Relaxed surfaces of LiCdBi (Pnma)

Miller indices refer to the conventional cell with roughly a = 7.7 Å, b = 4.7 Å, c = 8.4 Å. A slab's termination, or an adsorbate's site, needn't be the most stable one. Unless it was free, the lattice is the bulk crystal's, which may come from another functional.

A (100) slab (8 Bi, 8 Cd and 8 Li atoms), relaxed in r2SCAN+rVV10 with the first 10 atoms held:
24
Lattice="4.6074 0 0 0 8.6461 0 0 0 28.743" pbc="T T F"
Cd 1.152 8.182 11.538
Bi 1.152 5.353 12.316
Bi 3.456 1.029 12.635
Cd 3.456 3.859 13.413
Li 3.456 7.06 13.929
Li 1.152 1.586 14.814
Cd 1.152 4.787 15.33
Bi 1.152 7.617 16.108
Bi 3.456 3.294 16.427
Cd 3.456 0.464 17.205
Li 1.152 1.758 7.685
Bi 3.456 3.342 8.186
Bi 1.152 7.659 8.566
Cd 1.152 4.744 9.18
Cd 3.456 0.725 9.578
Li 3.456 6.307 9.99
Li 1.152 2.549 11.146
Li 3.456 6.097 17.597
Li 1.152 2.339 18.753
Cd 1.152 7.921 19.165
Cd 3.456 3.902 19.563
Bi 3.456 0.987 20.177
Bi 1.152 5.304 20.557
Li 3.456 6.888 21.058

A (201) slab (16 Bi, 16 Cd and 16 Li atoms), relaxed in r2SCAN+rVV10 with the first 18 atoms held:
48
Lattice="4.6074 0 0 0 18.8821 0 0 0 27.8154" pbc="T T F"
Li 1.152 2.684 11.477
Bi 1.152 5.599 11.612
Li 1.152 11.071 11.939
Li 3.456 7.811 12.404
Bi 3.456 13.283 12.731
Li 3.456 16.198 12.866
Cd 3.456 4.672 13.216
Cd 1.152 18.842 13.236
Bi 3.456 1.768 13.64
Bi 1.152 9.196 14.175
Cd 1.152 6.292 14.599
Cd 3.456 11.004 14.58
Li 1.152 13.648 14.95
Bi 1.152 16.563 15.084
Li 1.152 3.153 15.412
Li 3.456 18.775 15.876
Bi 3.456 5.365 16.204
Li 3.456 8.28 16.338
Bi 1.152 6.203 7.087
Cd 3.456 7.621 8.001
Bi 1.152 13.735 8.12
Cd 1.152 3.711 8.518
Li 1.152 10.867 8.536
Li 1.152 0.348 8.718
Bi 3.456 2.026 8.716
Li 3.456 15.65 9.18
Cd 3.456 12.7 9.624
Li 3.456 4.977 9.688
Cd 1.152 7.915 9.783
Bi 3.456 9.751 10.165
Bi 1.152 17.16 10.693
Cd 3.456 0.23 11.036
Cd 1.152 14.165 11.094
Cd 3.456 15.681 16.721
Cd 1.152 10.734 16.779
Bi 3.456 12.686 17.123
Bi 1.152 1.213 17.65
Cd 3.456 3.049 18.032
Li 1.152 5.987 18.127
Cd 1.152 17.146 18.192
Li 1.152 14.196 18.635
Bi 1.152 8.938 19.1
Li 3.456 10.616 19.098
Li 3.456 0.097 19.28
Cd 3.456 7.253 19.297
Bi 3.456 16.111 19.696
Cd 1.152 3.343 19.814
Bi 3.456 4.76 20.729

A (112) slab (16 Bi, 16 Cd and 16 Li atoms), relaxed in r2SCAN+rVV10 with the first 20 atoms held:
48
Lattice="8.8736 0 0 -4.089 11.6951 0 0 0 24.8402" pbc="T T F"
Bi -0.811 9.12 10.21
Cd 1.323 11.166 10.181
Li 7.805 1.987 10.794
Cd 5.006 4.648 10.917
Cd 2.171 3.307 11.012
Li -0.628 5.968 11.135
Li -1.917 11.506 11.475
Cd 1.765 8.484 11.748
Bi 3.899 10.53 11.719
Bi 4.747 1.835 11.788
Bi 0.038 3.468 13.052
Bi 5.671 6.468 13.121
Cd -1.07 8.514 13.092
Li 2.612 5.492 13.365
Li 1.324 11.031 13.705
Cd 2.614 1.996 13.828
Cd -0.221 0.655 13.923
Li 5.853 3.316 14.046
Bi 1.506 7.879 14.63
Cd -0.627 5.832 14.659
Bi 5.222 8.934 6.805
Bi 1.683 11.429 7.288
Cd 7.597 1.863 7.7
Li -1.261 10.902 7.878
Cd -1.542 7.371 8.027
Cd 4.427 6.482 8.113
Li 2.489 8.797 8.287
Li 0.632 4.401 8.441
Bi 6.636 4.544 8.485
Bi 1.479 1.69 8.617
Li 4.512 2.036 8.673
Cd 4.552 10.909 8.848
Bi 2.326 6.131 10.062
Li 5.23 8.201 10.804
Li 4.34 8.797 14.036
Bi -1.631 10.867 14.778
Cd 5.018 6.089 15.992
Li 0.273 3.268 16.167
Bi 3.305 3.613 16.223
Bi 7.022 0.759 16.356
Li 4.152 0.902 16.4
Li -1.794 8.201 16.553
Cd 5.143 10.516 16.727
Cd 2.238 9.627 16.814
Li 1.956 6.096 16.963
Cd 6.061 3.44 17.141
Bi -0.988 5.569 17.552
Bi 4.347 8.064 18.035
